Relaxed surfaces of Zr4Si2Mn3Fe3 (P-6m2)

Miller indices refer to the conventional cell with roughly a = 5.0 Å, c = 8.1 Å. A slab's termination, or an adsorbate's site, needn't be the most stable one. Unless it was free, the lattice is the bulk crystal's, which may come from another functional.

A (0001) slab (12 Fe, 12 Mn, 8 Si and 16 Zr atoms, net moment 25.2 μB), relaxed in r2SCAN with the first 22 atoms held:
48
Lattice="5.0757 0 0 0 8.6555 0 0 0 31.4637" pbc="T T F"
Zr 2.538 1.446 12.093
Zr 0 5.774 12.093
Mn 0 1.456 13.649
Mn 1.257 3.571 13.649
Mn 3.819 3.571 13.649
Mn 2.538 5.784 13.649
Mn 1.281 7.899 13.649
Mn 3.795 7.899 13.649
Zr 2.538 1.446 15.206
Zr 0 5.774 15.206
Si 2.538 4.325 15.732
Si 0 8.653 15.732
Zr 0 2.901 16.252
Zr 2.538 7.229 16.252
Fe 1.288 0.74 17.765
Fe 3.788 0.74 17.765
Fe 2.538 2.87 17.765
Fe 1.25 5.068 17.765
Fe 3.826 5.068 17.765
Fe 0 7.198 17.765
Zr 0 2.901 19.279
Zr 2.538 7.229 19.279
Si 0 8.607 7.58
Zr 2.538 7.398 8.015
Zr 0 2.67 8.059
Fe 1.283 0.722 9.546
Fe 3.793 0.722 9.546
Fe 2.538 2.862 9.478
Fe 1.266 5.031 9.468
Fe 3.81 5.031 9.468
Fe 0 7.172 9.511
Zr 0 2.902 11.028
Zr 2.538 7.224 11.027
Si 0 0.004 11.582
Si 2.538 4.314 11.57
Si 0 0.02 19.777
Si 2.538 4.332 19.805
Zr 2.538 1.448 20.344
Zr 0 5.783 20.371
Mn 1.274 3.546 21.846
Mn 3.802 3.546 21.846
Mn 0 1.47 21.91
Mn 2.538 5.812 21.936
Mn 1.264 7.94 21.933
Mn 3.811 7.94 21.933
Zr 2.538 1.658 23.359
Zr 0 5.398 23.395
Si 2.538 4.315 23.859

A (0001) slab (6 Fe, 6 Mn, 4 Si and 8 Zr atoms, net moment 12.5 μB), relaxed in r2SCAN with the first 10 atoms held:
24
Lattice="5.017 0 0 -2.4494 4.3784 0 0 0 30.9437" pbc="T T F"
Mn 1.301 0.722 13.129
Mn 3.761 0.737 13.129
Mn 2.573 2.891 13.129
Zr 0.036 2.921 14.686
Si -2.447 4.377 15.212
Zr 2.514 1.468 15.732
Fe 0.013 1.485 17.245
Fe -1.192 3.641 17.245
Fe 1.278 3.642 17.245
Zr 2.514 1.468 18.759
Zr 2.549 1.447 7.602
Fe -1.202 3.647 8.94
Fe 0.025 1.462 8.965
Fe 1.304 3.643 8.965
Zr 2.517 1.466 10.52
Si -2.442 4.374 11.047
Zr 0.039 2.919 11.566
Si 5.011 0.003 19.271
Zr 0.036 2.921 19.843
Mn 1.315 0.703 21.36
Mn 3.751 0.742 21.412
Mn 2.596 2.887 21.36
Zr 0.05 2.913 23
Si -2.428 4.366 23.355

A (10-10) slab (9 Fe, 9 Mn, 6 Si and 12 Zr atoms, net moment 21.2 μB), relaxed in r2SCAN with the first 12 atoms held:
36
Lattice="5.017 0 0 0 8.2319 0 0 0 26.7299" pbc="T T F"
Zr 2.396 2.602 11.896
Fe 4.912 4.116 11.878
Zr 2.396 5.629 11.896
Mn 1.183 0 12.642
Mn 3.643 0 12.627
Si 4.901 2.082 13.365
Si 4.901 6.149 13.365
Fe 1.139 4.116 14.101
Fe 3.609 4.116 14.1
Zr 2.368 1.556 14.821
Zr 2.368 6.676 14.821
Mn 4.904 0 14.852
Zr 4.948 2.621 7.549
Zr 4.948 5.611 7.549
Fe 2.436 4.116 7.624
Mn 1.253 0 8.15
Mn 3.81 0 8.238
Si 2.442 2.077 9.018
Si 2.442 6.154 9.018
Fe 1.139 4.116 9.725
Fe 3.7 4.116 9.727
Zr 4.937 1.567 10.431
Zr 4.937 6.665 10.431
Mn 2.469 0 10.468
Fe 2.35 4.116 16.205
Zr 4.85 2.574 16.266
Zr 4.85 5.658 16.266
Mn 1.059 0 17.097
Mn 3.641 0 17.118
Si 2.327 2.091 17.734
Si 2.327 6.141 17.734
Fe 3.66 4.116 18.348
Fe 1.051 4.116 18.361
Zr 4.762 1.728 19.216
Zr 4.762 6.504 19.216
Mn 2.283 0 19.388

A (10-12) slab (12 Fe, 12 Mn, 8 Si and 16 Zr atoms, net moment 24.9 μB), relaxed in r2SCAN with the first 18 atoms held:
48
Lattice="5.017 0 0 0.1181 12.0185 0 0 0 26.7625" pbc="T T F"
Zr 4.964 5.3 11.292
Mn 2.454 1.364 11.42
Si 2.452 3.874 11.92
Si 5.019 9.849 11.884
Fe 2.462 6.349 12.383
Zr 4.935 2.452 12.534
Mn 1.301 11.803 12.906
Mn 3.761 11.813 12.896
Zr 2.486 9.148 13.265
Zr 4.964 7.373 13.498
Fe 1.159 4.731 13.905
Fe 3.707 4.73 13.905
Zr 2.396 2.11 14.291
Mn 5.022 10.192 14.419
Si 4.901 0.683 14.918
Si 2.452 6.659 14.883
Fe 4.912 3.159 15.382
Zr 2.486 11.28 15.533
Zr 4.876 1.625 7.661
Fe 3.754 11.092 8.018
Fe 1.213 11.088 8.104
Mn 5.047 4.642 8.3
Zr 2.558 8.508 8.3
Si 2.411 0.989 8.933
Si 5.015 7.07 8.949
Fe 5.018 9.47 9.399
Zr 2.507 5.675 9.552
Mn 3.729 2.943 9.81
Mn 1.219 3.001 9.826
Zr 4.919 0.32 10.294
Zr 2.501 10.541 10.528
Fe 1.269 7.903 10.911
Fe 3.723 7.915 10.925
Mn 1.188 8.634 15.929
Mn 3.765 8.602 15.951
Zr 4.937 5.979 16.287
Zr 2.389 4.194 16.484
Fe 1.122 1.545 16.898
Fe 3.614 1.546 16.9
Zr 4.974 11.013 17.34
Mn 2.479 7.004 17.509
Si 4.85 3.423 17.829
Si 2.449 9.51 17.919
Fe 2.466 11.961 18.142
Zr 4.999 8.042 18.548
Mn 1.101 5.298 18.935
Zr 2.296 2.538 19.019
Mn 3.619 5.332 19.014

A (11-20) slab (15 Fe, 15 Mn, 10 Si and 20 Zr atoms, net moment 37 μB), relaxed in r2SCAN:
60
Lattice="8.2319 0 0 0 8.6555 0 0 0 27.6652" pbc="T T F"
Mn 0 3.837 7.223
Fe 4.116 4.916 7.661
Mn 0 1.325 8.551
Zr 1.633 5.833 8.702
Zr 6.599 5.833 8.702
Zr 2.559 2.865 8.769
Zr 5.673 2.865 8.769
Fe 4.116 7.217 8.83
Si 2.138 0.009 8.882
Si 6.094 0.009 8.882
Mn 0 3.544 9.884
Fe 4.116 5.054 10.026
Mn 0 7.875 9.964
Fe 4.116 0.769 10.068
Si 2.087 4.333 11.243
Si 6.145 4.333 11.243
Mn 0 5.775 11.244
Zr 1.572 1.447 11.279
Zr 6.66 1.447 11.279
Fe 4.116 2.877 11.298
Zr 2.591 7.215 11.312
Zr 5.641 7.215 11.312
Mn 0 7.9 12.538
Fe 4.116 0.743 12.566
Mn 0 3.579 12.555
Fe 4.116 5.064 12.595
Mn 0 1.45 13.833
Zr 2.597 2.908 13.833
Zr 5.635 2.908 13.833
Zr 1.551 5.766 13.833
Zr 6.681 5.766 13.833
Fe 4.116 7.196 13.833
Si 2.088 8.653 13.833
Si 6.144 8.653 13.833
Fe 4.116 0.743 15.1
Mn 0 3.579 15.11
Fe 4.116 5.064 15.07
Mn 0 7.9 15.127
Zr 1.572 1.447 16.386
Zr 6.66 1.447 16.386
Fe 4.116 2.877 16.367
Si 2.087 4.333 16.422
Si 6.145 4.333 16.422
Mn 0 5.775 16.421
Zr 2.591 7.215 16.353
Zr 5.641 7.215 16.353
Fe 4.116 0.769 17.597
Fe 4.116 5.054 17.639
Mn 0 7.875 17.701
Mn 0 3.544 17.781
Si 2.138 0.009 18.783
Si 6.094 0.009 18.783
Fe 4.116 7.217 18.835
Zr 2.559 2.865 18.896
Zr 5.673 2.865 18.896
Zr 1.633 5.833 18.963
Zr 6.599 5.833 18.963
Mn 0 1.325 19.114
Fe 4.116 4.916 20.004
Mn 0 3.837 20.442

A (10-11) slab (18 Fe, 18 Mn, 12 Si and 24 Zr atoms, net moment 41.7 μB), relaxed in r2SCAN with the first 28 atoms held:
72
Lattice="9.6402 0 0 2.5495 9.7047 0 0 0 26.6623" pbc="T T F"
Fe 0.239 0.046 11.431
Zr 4.345 4.13 11.366
Fe 1.514 4.899 11.431
Zr 5.62 8.983 11.366
Si 7.47 0.69 11.789
Si 8.745 5.542 11.789
Mn 5.016 1.332 12.123
Mn 6.291 6.184 12.123
Zr 2.162 2.142 12.157
Zr 3.437 6.994 12.157
Zr 7.003 3.432 12.827
Zr 8.278 8.284 12.827
Fe 9.201 1.571 13.392
Fe 9.828 3.96 13.393
Fe 10.476 6.424 13.392
Fe 11.103 8.812 13.393
Si 2.577 4.63 13.698
Si 3.852 9.482 13.698
Mn 3.736 0.44 14.025
Mn 4.354 2.82 14.038
Mn 5.011 5.292 14.025
Mn 5.629 7.673 14.038
Zr 6.607 0.974 14.601
Zr 7.882 5.826 14.601
Zr 1.734 2.284 15.231
Zr 3.009 7.136 15.231
Fe 8.543 3.052 15.297
Fe 9.818 7.904 15.297
Zr 6.779 6 7.566
Fe 4.095 6.802 7.728
Si 10.071 2.57 8.131
Mn 7.673 3.212 8.064
Si 11.394 7.418 8.072
Mn 8.944 7.937 8.072
Zr 5.948 8.862 8.338
Zr 4.624 4.076 8.373
Zr 8.536 0.364 8.88
Zr 9.756 5.228 8.855
Fe 1.545 0.974 9.542
Fe 2.165 3.418 9.59
Fe 2.796 5.816 9.559
Fe 3.477 8.309 9.59
Si 3.88 1.655 9.911
Si 5.191 6.485 9.874
Mn 6.337 2.251 10.033
Mn 6.951 4.671 10.105
Mn 7.627 7.127 10.07
Mn 8.226 9.515 10.125
Zr 10.468 7.684 10.742
Zr 9.18 2.827 10.773
Si 6.14 3.704 15.632
Si 7.399 8.536 15.632
Zr 10.48 5.142 16.011
Mn 3.701 4.297 16.079
Mn 4.954 9.152 16.108
Zr 9.18 0.311 16.221
Zr 4.448 1.558 16.684
Zr 5.653 6.406 16.691
Fe 7.261 2.127 17.223
Fe 7.852 4.543 17.241
Fe 8.492 6.981 17.23
Fe 9.131 9.375 17.21
Si 9.601 2.859 17.538
Si 10.857 7.629 17.519
Mn 1.827 1.101 18.03
Mn 2.326 3.496 18.048
Mn 2.99 5.876 18.005
Mn 3.658 8.273 18.07
Zr 5.355 3.878 18.383
Zr 6.691 8.816 18.386
Zr 9.726 5.407 18.91
Fe 7.029 6.08 18.879

A (11-22) slab (15 Fe, 15 Mn, 10 Si and 20 Zr atoms, net moment 35.5 μB), relaxed in r2SCAN with the first 22 atoms held:
60
Lattice="8.6555 0 0 0 9.6709 0 0 0 25.0067" pbc="T T F"
Mn 7.199 4.343 11.026
Fe 5.786 9.178 11.026
Zr 1.426 0.796 11.82
Zr 2.882 5.668 11.843
Si 4.33 1.238 12.093
Mn 0.757 3.671 12.116
Mn 5.085 3.683 12.096
Si 0.002 6.116 12.119
Fe 3.587 8.503 12.122
Fe 7.915 8.522 12.09
Zr 7.209 1.686 12.369
Zr 5.754 6.558 12.392
Mn 2.871 3.011 13.186
Fe 1.458 7.846 13.186
Zr 7.209 4.336 14.003
Zr 5.754 9.135 13.981
Mn 5.085 2.339 14.277
Mn 0.757 2.351 14.256
Si 4.33 4.784 14.279
Fe 3.587 7.19 14.25
Fe 7.915 7.171 14.282
Si 0.002 9.577 14.254
Zr 1.463 3.36 7.557
Mn 0.572 6.365 7.597
Mn 5.095 6.423 7.601
Zr 2.823 8.54 7.586
Fe 8.033 1.491 7.873
Si 4.277 3.864 7.874
Si 8.655 8.82 7.912
Fe 3.65 1.476 7.951
Zr 7.156 4.197 8.024
Zr 5.807 9.176 8.05
Mn 2.839 5.727 8.71
Fe 1.484 0.841 8.902
Zr 7.184 6.983 9.641
Zr 5.771 2.096 9.691
Mn 0.739 5 9.849
Fe 3.621 0.164 9.946
Mn 5.092 5.026 9.925
Si 4.314 7.47 9.934
Fe 7.923 0.167 10.027
Si 0.012 2.573 9.955
Zr 2.876 3.042 10.229
Zr 1.43 7.876 10.229
Zr 2.87 0.37 14.545
Zr 1.449 5.242 14.531
Mn 7.204 1.668 15.444
Fe 5.787 6.519 15.35
Zr 2.843 3.058 16.237
Zr 1.478 7.829 16.189
Si 8.634 3.497 16.34
Fe 7.928 5.868 16.303
Fe 3.633 5.867 16.379
Si 4.317 8.24 16.352
Mn 0.738 0.952 16.546
Mn 5.04 1.018 16.508
Zr 5.773 3.973 16.679
Zr 7.148 8.484 16.671
Fe 1.459 5.29 17.259
Mn 2.963 0.309 17.744

A (10-13) slab (15 Fe, 15 Mn, 10 Si and 20 Zr atoms, net moment 31.5 μB), relaxed in r2SCAN with the first 19 atoms held:
60
Lattice="5.017 0 0 -2.3313 15.5015 0 0 0 26.438" pbc="T T F"
Mn 1.193 1.286 11.198
Mn 3.75 1.273 11.206
Zr 2.486 3.963 11.357
Fe 0.013 7.816 11.963
Si 2.57 11.346 12.15
Mn 0.123 14.902 12.379
Zr -0.053 3.287 13.015
Fe 1.258 5.932 13.143
Fe 3.727 5.933 13.143
Zr 2.514 8.604 13.255
Si 2.452 1.766 13.354
Zr 0.036 10.391 13.369
Mn -1.149 13.065 13.531
Mn 1.311 13.077 13.523
Zr 4.935 0.253 13.682
Fe 2.462 4.106 14.288
Si 0.002 7.636 14.475
Mn 2.573 11.192 14.704
Zr 0.065 15.078 15.34
Si 0.034 3.083 7.699
Mn 2.557 6.964 7.68
Zr 0.083 10.724 8.385
Zr -0.045 0.474 8.622
Zr 2.529 2.357 8.699
Si 2.564 9.215 8.739
Fe -1.191 13.303 8.7
Fe 1.348 13.291 8.661
Mn 1.259 4.96 8.837
Mn 3.776 4.97 8.773
Zr 0.046 7.731 9.092
Fe 2.572 11.461 9.647
Si 0.12 15.118 9.807
Mn 0.02 3.103 10.132
Zr 2.519 6.981 10.689
Fe -1.177 9.635 10.828
Fe 1.277 9.639 10.845
Si -0.002 5.485 11.027
Zr 0.055 12.3 10.963
Zr 2.598 14.12 11.057
Fe 1.161 2.21 15.466
Fe 3.699 2.208 15.474
Zr -0.072 4.894 15.585
Si 2.576 13.559 15.649
Zr 2.477 6.7 15.728
Mn 1.323 9.346 15.898
Mn -1.253 9.384 15.889
Zr 0.042 12.044 15.98
Fe 4.923 0.415 16.631
Si 2.408 3.857 16.789
Mn 0.027 7.495 17.127
Zr 2.541 11.482 17.703
Fe -1.177 14.085 17.724
Fe 1.282 14.064 17.696
Zr -0.119 2.86 17.863
Zr 2.397 1.054 17.99
Si 0.013 9.905 18.004
Mn 3.648 5.578 18.214
Mn 1.157 5.578 18.291
Zr 2.548 8.324 18.342
Fe 0.062 12.312 18.746

A (20-21) slab (15 Fe, 15 Mn, 10 Si and 20 Zr atoms, net moment 36.2 μB), relaxed in r2SCAN with the first 20 atoms held:
60
Lattice="5.017 0 0 -2.4494 17.036 0 0 0 25.1061" pbc="T T F"
Zr -0.053 12.648 10.751
Si 2.452 8.842 11.259
Zr -0.082 4.951 11.731
Zr 2.396 0.642 12.089
Mn -1.267 14.971 12.141
Mn 1.193 14.975 12.126
Mn 2.454 6.448 12.161
Si 2.452 12.773 12.304
Fe -0.105 2.109 12.461
Zr -0.082 7.96 12.531
Fe -1.31 10.618 12.493
Fe 1.159 10.618 12.492
Zr 2.396 3.567 12.867
Si 2.452 16.798 13.375
Zr -0.082 12.907 13.847
Mn 3.643 5.894 14.242
Zr 2.396 8.597 14.204
Mn 1.183 5.89 14.256
Mn 2.454 14.403 14.276
Si -0.116 3.692 14.42
Zr 2.517 5.993 7.526
Mn 0.003 7.541 7.742
Mn -1.183 16.112 7.784
Mn 1.335 16.161 7.84
Zr -0.05 1.784 7.876
Si 0.002 13.89 8.158
Fe 2.432 3.271 8.319
Zr 2.51 9.097 8.302
Fe -1.291 11.72 8.403
Fe 1.209 11.709 8.412
Zr -0.041 4.684 8.691
Si 2.424 0.92 9.154
Zr 2.496 14.004 9.455
Mn 1.184 7.023 9.955
Mn 3.735 7.021 9.975
Zr -0.042 9.666 9.974
Mn 0.028 15.555 10.049
Si 2.45 4.844 10.207
Zr 4.937 0.005 10.377
Fe 1.141 2.663 10.389
Fe 3.697 2.666 10.382
Fe 2.466 11.168 10.377
Fe -0.096 10.044 14.514
Fe 3.643 1.548 14.614
Fe 1.134 1.551 14.609
Zr -0.08 15.954 14.595
Zr 2.401 11.566 15.136
Si -0.121 7.685 15.458
Zr 2.344 3.833 15.943
Zr 2.396 16.521 16.338
Si -0.12 11.629 16.421
Mn 1.105 13.87 16.443
Mn -0.152 5.271 16.488
Mn -1.372 13.855 16.499
Fe 2.371 1.076 16.62
Fe 1.161 9.51 16.575
Fe 3.636 9.484 16.575
Zr 2.333 6.925 16.765
Zr -0.167 2.519 17.022
Si -0.138 15.843 17.376

A (21-30) slab (21 Fe, 21 Mn, 14 Si and 28 Zr atoms, net moment 51.1 μB), relaxed in r2SCAN with the first 30 atoms held:
84
Lattice="8.2319 0 0 0 13.229 0 0 0 26.0722" pbc="T T F"
Mn 0 0.477 11.119
Mn 0 7.137 11.098
Si 2.082 5.705 11.378
Si 6.149 5.705 11.378
Fe 4.116 10.922 11.632
Fe 4.116 4.277 11.657
Zr 1.556 2.88 11.93
Zr 6.676 2.88 11.93
Mn 0 9.454 11.926
Zr 2.602 0.061 12.481
Zr 5.629 0.061 12.481
Fe 4.116 6.682 12.499
Mn 0 5.211 12.78
Mn 0 11.871 12.759
Si 2.082 10.44 13.038
Si 6.149 10.44 13.038
Fe 4.116 2.427 13.293
Fe 4.116 9.011 13.318
Mn 0 0.959 13.587
Zr 1.556 7.614 13.591
Zr 6.676 7.614 13.591
Zr 2.602 4.795 14.142
Zr 5.629 4.795 14.142
Fe 4.116 11.416 14.16
Mn 0 3.377 14.419
Mn 0 9.945 14.44
Si 2.082 1.945 14.699
Si 6.149 1.945 14.699
Fe 4.116 0.517 14.978
Fe 4.116 7.161 14.953
Mn 0 4.442 7.526
Mn 0 10.751 7.579
Zr 2.587 12.358 7.632
Zr 5.644 12.358 7.632
Fe 4.116 5.693 7.678
Si 2.139 9.528 8.172
Si 6.093 9.528 8.172
Fe 4.116 1.346 8.433
Fe 4.116 8.098 8.358
Zr 1.648 6.702 8.571
Zr 6.584 6.702 8.571
Mn 0 13.132 8.555
Zr 2.583 3.782 9.141
Zr 5.649 3.782 9.141
Fe 4.116 10.53 9.144
Mn 0 2.378 9.35
Mn 0 8.947 9.409
Si 2.064 0.961 9.76
Si 6.168 0.961 9.76
Fe 4.116 6.181 9.994
Fe 4.116 12.776 10.049
Mn 0 4.731 10.175
Zr 1.564 11.376 10.286
Zr 6.667 11.376 10.286
Zr 2.598 8.558 10.831
Zr 5.634 8.558 10.831
Fe 4.116 1.954 10.855
Mn 0 5.679 15.314
Zr 1.567 12.353 15.269
Zr 6.665 12.353 15.269
Fe 4.116 2.889 15.804
Zr 2.581 9.516 15.766
Zr 5.65 9.516 15.766
Mn 0 1.461 16.217
Mn 0 8.108 16.164
Si 2.105 6.698 16.343
Si 6.127 6.698 16.343
Fe 4.116 5.224 16.645
Fe 4.116 11.94 16.586
Zr 1.626 3.918 16.953
Zr 6.606 3.918 16.953
Mn 0 10.361 17.05
Zr 2.559 0.988 17.446
Zr 5.672 0.988 17.446
Fe 4.116 7.679 17.418
Mn 0 6.229 17.934
Si 2.118 11.374 17.897
Si 6.114 11.374 17.897
Mn 0 12.77 17.98
Fe 4.116 3.227 18.146
Fe 4.116 9.994 18.085
Zr 1.836 8.558 18.534
Zr 6.396 8.558 18.534
Mn 0 2.278 18.792

A (11-21) slab (15 Fe, 15 Mn, 10 Si and 20 Zr atoms, net moment 36.1 μB), relaxed in r2SCAN with the first 21 atoms held:
60
Lattice="8.6555 0 0 4.3278 8.6142 0 0 0 27.1081" pbc="T T F"
Zr 5.754 3.884 11.584
Si 8.658 4.381 11.737
Zr 2.882 4.884 11.892
Fe 3.587 2.07 12.333
Fe 7.915 2.059 12.368
Mn 7.199 6.371 12.35
Zr 11.537 7.858 12.809
Si 8.658 8.361 12.964
Zr 1.426 0.244 13.117
Fe 5.786 1.69 13.563
Mn 5.085 6.001 13.552
Mn 9.412 5.994 13.575
Zr 10.082 3.137 14.009
Si 4.33 3.633 14.162
Zr 7.209 4.136 14.317
Fe 3.587 1.311 14.794
Fe 7.915 1.322 14.758
Mn 2.871 5.623 14.776
Zr 7.209 7.111 15.234
Si 4.33 7.613 15.389
Zr 10.082 8.11 15.542
Mn 7.304 7.903 7.264
Fe 8.001 3.55 7.704
Zr 7.178 0.885 7.981
Si 4.328 1.284 8.214
Zr 1.468 1.714 8.338
Mn 9.366 7.506 8.639
Mn 5.094 7.571 8.588
Fe 5.769 3.195 8.779
Zr 10.13 4.68 9.193
Si 4.336 5.128 9.418
Zr 7.178 5.587 9.382
Mn 11.553 7.142 9.831
Fe 3.563 2.842 9.939
Fe 7.924 2.802 9.937
Zr 7.198 8.604 10.376
Si 8.645 0.518 10.532
Zr 5.762 0.976 10.692
Fe 1.455 2.447 11.133
Mn 9.416 6.724 11.095
Mn 5.102 6.768 11.13
Fe 1.462 0.937 15.988
Mn 9.418 5.228 16
Mn 5.078 5.265 16.064
Zr 5.785 2.409 16.411
Si 8.658 2.862 16.6
Zr 2.879 3.385 16.766
Fe 3.573 0.538 17.176
Fe 7.949 0.577 17.18
Mn 7.204 4.848 17.339
Zr 11.507 6.439 17.688
Si 8.664 6.871 17.709
Zr 5.799 7.345 17.926
Fe 5.798 0.167 18.34
Mn 9.442 4.434 18.579
Mn 4.95 4.49 18.593
Zr 1.509 1.701 18.816
Si 4.381 2.061 18.872
Zr 7.178 2.448 19.125
Fe 12.375 8.465 19.436

A (20-23) slab (18 Fe, 18 Mn, 12 Si and 24 Zr atoms, net moment 39.7 μB), relaxed in r2SCAN with the first 31 atoms held:
72
Lattice="5.017 0 0 -2.3313 21.0615 0 0 0 25.9388" pbc="T T F"
Zr 2.486 6.742 10.846
Si 2.452 2.076 10.86
Zr 0.065 18.55 10.923
Zr 2.514 11.751 11.099
Mn 1.193 4.164 11.582
Mn 3.75 4.155 11.594
Mn 2.573 14.672 11.61
Si 2.57 17.227 11.747
Fe 1.258 9.192 11.879
Fe 3.727 9.193 11.878
Fe 2.58 19.744 11.853
Zr -0.082 1.579 12.327
Zr -0.053 6.654 12.634
Si 0.002 11.241 12.572
Zr 0.036 15.908 12.557
Zr 0.065 20.916 12.81
Mn 2.454 2.776 13.321
Mn -1.256 13.329 13.294
Mn 1.301 13.32 13.305
Si 2.452 5.331 13.458
Fe 2.462 7.848 13.564
Fe -1.192 18.358 13.59
Fe 1.278 18.358 13.589
Zr 2.486 10.744 14.038
Zr -0.082 4.012 14.268
Zr 2.514 15.819 14.345
Si 2.57 20.406 14.283
Zr -0.053 9.02 14.522
Mn 1.183 1.424 15.016
Mn 3.643 1.433 15.005
Mn 0.005 11.942 15.032
Zr 4.953 0.203 7.703
Zr -0.021 14.402 7.844
Mn 0.149 17.467 8.049
Si 0.098 19.983 8.355
Fe 2.454 1.389 8.523
Fe -1.248 11.921 8.56
Fe 1.221 11.935 8.632
Zr 2.515 4.205 8.899
Zr 2.631 18.622 9.138
Zr 2.546 9.383 9.21
Si 2.534 13.954 9.194
Zr -0.058 2.577 9.449
Mn -0.008 5.535 9.723
Mn -1.173 16.014 9.79
Mn 1.326 16.063 9.803
Si -0.008 8.065 10.076
Fe 0.002 10.515 10.148
Fe 1.15 0.015 10.206
Fe 3.697 0.015 10.191
Zr 0.029 13.48 10.639
Si -0.002 14.476 15.133
Fe 0.019 17.015 15.198
Fe 1.161 6.465 15.297
Fe 3.69 6.461 15.294
Zr 0.039 19.917 15.73
Si 2.402 8.448 15.949
Zr 2.406 4.004 16.08
Zr 2.502 13.209 16.063
Zr 2.504 18.163 16.375
Mn 4.947 0.081 16.82
Si -0.114 2.604 16.849
Fe -0.102 5.057 16.755
Mn 1.163 10.521 16.842
Mn 3.671 10.457 16.783
Fe 1.296 15.72 16.85
Fe -1.248 15.684 16.89
Zr -0.159 7.745 17.263
Si -0.024 17.691 17.596
Zr 2.431 1.274 17.672
Mn 1.173 19.744 18.437
Mn -1.285 19.719 18.541

A (11-23) slab (18 Fe, 18 Mn, 12 Si and 24 Zr atoms, net moment 40.2 μB), relaxed in r2SCAN with the first 29 atoms held:
72
Lattice="8.6555 0 0 4.3278 11.2129 0 0 0 25.8257" pbc="T T F"
Si 8.658 7.572 10.873
Zr 5.754 7.954 11.226
Mn 2.871 4.32 11.322
Fe 7.915 9.939 11.309
Fe 12.243 9.914 11.336
Zr 5.754 0.686 11.418
Si 8.658 1.068 11.772
Zr 2.882 1.454 12.129
Mn 9.412 3.467 12.245
Mn 5.085 3.45 12.263
Fe 10.113 9.065 12.254
Zr 7.209 5.463 12.379
Si 4.33 5.849 12.736
Zr 10.082 6.231 13.089
Mn 7.199 2.597 13.185
Fe 3.587 8.216 13.172
Fe 7.915 8.191 13.199
Zr 5.754 10.176 13.282
Si 8.658 10.558 13.635
Zr 11.537 10.944 13.992
Mn 0.757 1.727 14.126
Mn 5.085 1.744 14.108
Fe 5.786 7.342 14.117
Zr 2.882 3.74 14.242
Si 8.658 4.126 14.599
Mn 2.871 0.874 15.049
Zr 5.754 4.508 14.953
Fe 7.915 6.493 15.035
Fe 3.587 6.468 15.062
Mn 11.659 7.837 7.338
Zr 1.043 0.121 7.608
Fe 3.606 2.084 7.733
Zr 5.766 4.044 7.764
Fe 7.927 2.169 7.898
Si 8.634 4.491 8.131
Zr 2.875 4.864 8.325
Mn 5.044 6.893 8.438
Mn 9.43 6.981 8.4
Fe 5.754 1.269 8.621
Zr 7.2 9.03 8.709
Si 4.334 9.256 9.096
Zr 10.16 9.72 9.25
Mn 7.214 6.084 9.377
Fe 3.568 0.392 9.452
Fe 7.927 0.426 9.493
Zr 1.457 2.401 9.553
Si 4.337 2.818 9.949
Zr 7.201 3.191 10.284
Mn 5.1 5.181 10.341
Mn 9.446 5.197 10.385
Fe 5.788 10.771 10.405
Zr 2.87 7.19 10.473
Zr 10.111 8.475 15.162
Si 4.317 8.788 15.54
Fe 10.13 5.614 15.946
Zr 7.203 9.221 15.868
Mn 5.126 11.19 15.953
Mn 9.382 11.211 16.056
Zr 7.18 1.997 16.274
Si 4.271 2.418 16.435
Zr 1.418 2.855 16.811
Fe 3.608 4.796 16.762
Fe 7.93 4.795 16.845
Zr 5.863 6.75 17.081
Mn 11.535 10.331 17.086
Si 8.702 7.051 17.274
Fe 5.778 4.074 17.629
Zr 2.841 7.213 17.649
Zr 2.935 0.36 17.906
Mn 9.23 9.369 17.913
Mn 5.162 9.421 18.01
Si 8.854 0.724 18.188
